Relaxed crystal structures

Sn3WO6 (R-3), relaxed in HSE06:
{"group": "R-3", "cell": {"a": 9.67, "c": 11.088}, "sites": [["Sn", "18f", 0.0028, 0.2484, 0.2538], ["W", "3a", 0, 0, 0], ["W", "3b", 0, 0, 0.5], ["O", "18f", -0.0992, 0.0875, 0.3987], ["O", "18f", 0.1869, 0.1142, 0.1009]]}

PbNd3O6 (R-3), relaxed in HSE06:
{"group": "R-3", "cell": {"a": 10.147, "c": 11.47}, "sites": [["Pb", "3a", 0, 0, 0], ["Pb", "3b", 0, 0, 0.5], ["Nd", "18f", 0.0405, 0.2666, 0.2058], ["O", "18f", 0.0293, 0.1803, 0.8808], ["O", "18f", 0.0328, 0.24, 0.4054]]}

CaNb3O6 (Immm), relaxed in HSE06:
{"group": "Immm", "cell": {"a": 6.706, "b": 7.037, "c": 10.237}, "sites": [["Ca", "4e", 0.2484, 0, 0], ["Nb", "4f", 0.309, 0.5, 0], ["Nb", "8l", 0, 0.2233, 0.276], ["O", "4i", 0, 0, 0.1573], ["O", "4j", 0.5, 0, 0.1602], ["O", "16o", 0.2304, 0.3026, 0.1343]]}
